Relaxed point defects in AgInS2 (I-42d)

Each is one defect in a periodic cell, named by the atoms that it adds and removes. Nearby atoms may have rearranged, and its site needn't be the most stable one. Unless it was free, the lattice is the bulk crystal's, which may come from another functional.

V in place of one Ag atom (Ag11In12S24V, charge +4), loosely relaxed in r2SCAN:
48
Lattice="2.9487 -8.8462 -5.6642 2.9487 8.8462 -5.6642 8.8462 -2.9487 5.6642" pbc="T T T"
Ag 5.863 -2.872 -8.546
In 8.831 -0.148 -8.381
S 4.392 -4.429 -7.126
S 4.494 1.447 -7.086
S 7.281 -1.453 -7.008
In 5.912 -5.825 -5.785
Ag 8.773 -3.002 -5.611
In 5.844 0.01 -5.567
In 11.727 0.03 -5.585
Ag 2.991 2.9 -5.63
In 5.983 5.846 -5.554
S 13.406 -4.188 -4.462
S 4.334 -7.591 -4.441
S 10.349 -1.513 -4.265
S 7.223 -4.474 -4.219
S 4.397 -1.457 -4.183
S 7.317 1.504 -4.248
S 4.455 4.447 -4.227
Ag 2.966 -5.941 -2.917
Ag 8.825 0.004 -2.857
In 11.683 2.927 -2.939
Ag 8.81 -5.9 -2.847
In 5.869 -2.914 -2.826
In 11.793 -2.828 -2.761
In 5.899 2.952 -2.825
Ag 8.907 5.886 -2.765
Ag 2.876 -0.034 -2.703
S 7.368 -7.462 -1.452
S 4.358 -4.356 -1.464
S 10.356 -4.372 -1.508
S 7.374 -1.518 -1.433
S 4.431 1.52 -1.394
S 10.386 1.488 -1.424
S 7.37 4.387 -1.382
S 10.533 -10.398 -1.246
S 1.259 -1.392 -1.232
In 8.866 -2.959 -0.09
In 8.847 2.88 -0.109
Ag 5.869 -5.889 -0.047
Ag 11.789 -5.845 -0.025
V 0.022 0.022 -0.032
Ag 5.949 0.021 0.018
S 10.279 -7.338 1.391
S 7.4 -4.381 1.354
S 10.31 -1.566 1.391
S 7.495 1.503 1.443
S 4.42 -1.453 1.459
In 8.989 0.006 2.706

V in place of one Ag atom (Ag11In12S24V, atomic moments summing to 3.2 μB), relaxed in r2SCAN:
48
Lattice="2.9487 -8.8462 -5.6642 2.9487 8.8462 -5.6642 8.8462 -2.9487 5.6642" pbc="T T T"
Ag 5.868 -2.861 -8.572
In 8.811 -0.031 -8.52
S 4.437 -4.438 -7.132
S 7.335 -1.4 -7.071
S 4.428 1.426 -7.088
In 5.864 -5.879 -5.697
Ag 2.977 -2.932 -5.664
Ag 8.822 -2.95 -5.674
In 11.719 0.063 -5.651
In 5.868 0.009 -5.642
Ag 2.959 2.93 -5.633
In 5.989 5.807 -5.609
S 4.392 -7.504 -4.403
S 13.28 -4.269 -4.401
S 7.271 -4.43 -4.262
S 10.349 -1.46 -4.256
S 4.453 -1.442 -4.201
S 7.297 1.482 -4.244
S 4.481 4.42 -4.219
Ag 2.964 -5.96 -2.908
In 11.801 -2.905 -2.859
Ag 8.834 -5.87 -2.841
In 5.892 -2.939 -2.835
Ag 8.815 0.001 -2.819
In 5.887 2.936 -2.81
In 11.789 2.911 -2.838
Ag 2.88 -0.028 -2.733
Ag 8.918 5.909 -2.741
S 7.324 -7.414 -1.469
S 4.423 -4.41 -1.472
S 10.356 -4.356 -1.453
S 7.363 -1.553 -1.395
S 4.417 1.53 -1.39
S 10.33 1.51 -1.407
S 7.37 4.356 -1.408
S 10.371 -10.22 -1.309
S 1.454 -1.601 -1.292
Ag 5.902 -5.881 0.021
In 8.867 -2.968 -0.02
Ag 5.895 -0.005 0.029
In 8.861 2.94 -0.019
S 10.271 -7.363 1.4
S 7.453 -4.414 1.435
S 10.261 -1.503 1.434
S 7.446 1.495 1.432
S 4.398 -1.511 1.465
In 8.869 0.018 2.812
V 8.858 -2.963 5.489

V in place of one Ag atom (Ag11In12S24V, charge +1, atomic moments summing to 2.5 μB), relaxed in r2SCAN:
48
Lattice="2.9487 -8.8462 -5.6642 2.9487 8.8462 -5.6642 8.8462 -2.9487 5.6642" pbc="T T T"
V 5.911 0.005 -11.186
Ag 5.857 -2.864 -8.568
In 8.865 -0.047 -8.468
S 4.432 -4.444 -7.124
S 7.342 -1.411 -7.076
S 4.444 1.416 -7.11
In 5.946 -5.821 -5.737
Ag 8.818 -2.973 -5.659
Ag 2.966 -2.94 -5.659
Ag 2.976 2.935 -5.661
In 5.874 0.005 -5.645
In 11.809 -0.012 -5.638
In 5.892 5.902 -5.636
S 4.544 -7.407 -4.354
S 13.166 -4.373 -4.387
S 10.368 -1.476 -4.267
S 7.304 1.492 -4.273
S 7.285 -4.417 -4.217
S 4.45 -1.445 -4.219
S 4.468 4.44 -4.242
Ag 2.976 -5.945 -2.913
In 5.893 2.952 -2.852
Ag 8.841 -5.891 -2.831
In 5.87 -2.925 -2.825
In 11.78 -2.913 -2.831
Ag 8.818 0.006 -2.844
In 11.751 2.956 -2.847
Ag 8.899 5.894 -2.776
Ag 2.886 -0.027 -2.748
S 4.356 -4.341 -1.453
S 7.397 -7.469 -1.427
S 10.344 -4.362 -1.445
S 7.365 -1.538 -1.418
S 4.429 1.54 -1.427
S 10.328 1.511 -1.428
S 7.362 4.352 -1.419
S 10.465 -10.337 -1.302
S 1.325 -1.471 -1.29
Ag 5.882 -5.888 -0.061
In 8.794 2.87 -0.052
In 8.854 -2.956 -0.034
Ag 5.898 0.005 0.006
S 10.257 -7.349 1.421
S 7.425 -4.419 1.382
S 4.384 -1.496 1.438
S 10.279 -1.506 1.397
S 7.441 1.442 1.456
In 8.904 -0.028 2.816

V in place of one Ag atom (Ag11In12S24V, charge +3, atomic moments summing to 1 μB), loosely relaxed in r2SCAN:
48
Lattice="2.9487 -8.8462 -5.6642 2.9487 8.8462 -5.6642 8.8462 -2.9487 5.6642" pbc="T T T"
Ag 5.848 -2.877 -8.54
In 8.815 -0.114 -8.429
S 4.408 -4.444 -7.103
S 4.472 1.449 -7.083
S 7.317 -1.45 -7.011
In 5.874 -5.888 -5.744
Ag 8.778 -3.02 -5.605
In 5.86 0.004 -5.6
In 11.768 0.002 -5.609
Ag 2.983 2.924 -5.644
In 5.917 5.882 -5.583
S 4.399 -7.545 -4.37
S 13.293 -4.263 -4.389
S 10.343 -1.5 -4.255
S 7.227 -4.489 -4.211
S 4.416 -1.445 -4.193
S 7.315 1.503 -4.244
S 4.455 4.443 -4.221
Ag 2.96 -5.929 -2.911
In 11.72 2.946 -2.892
Ag 8.829 -5.909 -2.837
In 5.849 -2.938 -2.826
In 11.81 -2.865 -2.793
Ag 8.812 -0.007 -2.849
In 5.883 2.963 -2.819
Ag 8.895 5.883 -2.782
Ag 2.873 -0.025 -2.712
S 10.345 -4.371 -1.489
S 7.374 -7.477 -1.446
S 4.346 -4.361 -1.435
S 7.358 -1.532 -1.432
S 4.434 1.521 -1.4
S 10.343 1.498 -1.434
S 7.364 4.385 -1.392
S 10.469 -10.329 -1.308
S 1.31 -1.468 -1.285
Ag 5.867 -5.905 -0.065
In 8.859 -2.961 -0.06
In 8.857 2.922 -0.072
Ag 11.797 -5.852 -0.007
Ag 5.931 0.005 0.024
S 10.26 -7.339 1.405
S 7.4 -4.412 1.359
S 10.294 -1.531 1.387
S 7.482 1.496 1.436
S 4.403 -1.478 1.452
In 8.948 0 2.757
V 8.837 -2.943 5.648

V in place of one Ag atom (Ag23In24S48V, charge +2, atomic moments summing to 1.8 μB), relaxed in r2SCAN:
96
Lattice="-8.8462 -8.8462 -5.6642 8.8462 -8.8462 -5.6642 5.8974 -5.8974 11.3283" pbc="T T T"
S 1.457 -16.374 -10.036
Ag 0.071 -14.769 -8.537
S -1.428 -16.241 -7.06
S 1.496 -13.221 -7.109
S -4.491 -13.148 -7.124
In -0.003 -11.827 -5.687
In 5.921 -11.81 -5.746
Ag 2.912 -8.891 -5.683
In 0.017 -17.674 -5.618
Ag 2.987 -14.654 -5.603
In -5.883 -11.788 -5.61
S 7.4 -10.157 -4.375
S -1.416 -13.29 -4.278
S 1.397 -10.354 -4.262
S -4.473 -10.277 -4.274
S 4.477 -7.406 -4.253
S 4.479 -19.212 -4.24
S 1.446 -16.191 -4.245
S 4.566 -13.187 -4.22
S -1.383 -7.355 -4.239
Ag -2.932 -11.805 -2.864
Ag 8.802 -11.76 -2.9
Ag 2.986 -17.649 -2.838
In 0.001 -14.738 -2.841
In 5.929 -14.727 -2.816
Ag 2.928 -11.785 -2.82
In -5.892 -8.927 -2.773
In -0.006 -8.878 -2.844
In 5.905 -8.764 -2.764
Ag -2.927 -5.942 -2.807
Ag 2.915 -5.925 -2.839
S -1.458 -16.174 -1.438
S 4.425 -16.105 -1.407
S 1.463 -13.32 -1.42
S 7.418 -13.301 -1.431
S -1.505 -10.259 -1.425
S 4.488 -10.275 -1.43
S 10.276 -10.28 -1.404
S 1.49 -7.486 -1.435
S -4.479 -7.44 -1.401
S -1.422 -4.378 -1.42
S 4.587 -22.131 -1.3
Ag 0.076 -17.706 -0.073
Ag 5.882 -17.647 0.004
In 2.933 -14.708 0.012
In 8.892 -14.722 -0.01
Ag -0.012 -11.777 -0.017
Ag 5.925 -11.821 0.037
In -2.979 -8.861 -0.003
In 2.97 -8.883 -0.016
Ag 0.037 -5.977 0.006
Ag 5.843 -5.855 -0.04
S 4.379 -19.167 1.438
S 1.528 -16.211 1.419
S 7.462 -16.195 1.393
S -1.523 -13.326 1.384
S 4.365 -13.267 1.433
S 10.293 -13.276 1.45
S 1.552 -10.335 1.406
S 7.461 -10.314 1.442
S -1.569 -7.381 1.404
S 4.359 -7.373 1.378
S 1.523 -4.42 1.403
In 2.957 -17.663 2.834
In 8.842 -17.681 2.806
Ag 5.934 -14.729 2.834
In -2.862 -11.795 2.758
In 2.964 -11.789 2.841
In 8.865 -11.796 2.845
Ag 0.014 -8.832 2.78
Ag 5.868 -8.845 2.825
In 2.946 -5.92 2.804
Ag -0.024 -14.799 2.856
Ag 11.848 -14.693 2.869
S 4.447 -16.28 4.236
S 10.344 -16.278 4.22
S 1.464 -13.222 4.23
S -1.498 -10.365 4.239
S 10.42 -10.429 4.226
S 1.475 -7.315 4.233
S 4.418 -4.492 4.202
S 7.39 -13.181 4.27
S 4.412 -10.376 4.272
Ag 3.014 -14.705 5.634
In -0.001 -11.779 5.588
In 5.892 -5.911 5.596
Ag 2.943 -2.985 5.641
V -2.941 -14.743 5.654
In 5.915 -11.767 5.675
In 11.794 -11.798 5.744
Ag 2.885 -8.884 5.677
S 4.448 -7.341 7.041
S 1.369 -10.402 7.109
S 7.333 -10.262 7.073
In 5.825 -8.845 8.412
S 7.216 -7.347 10.014
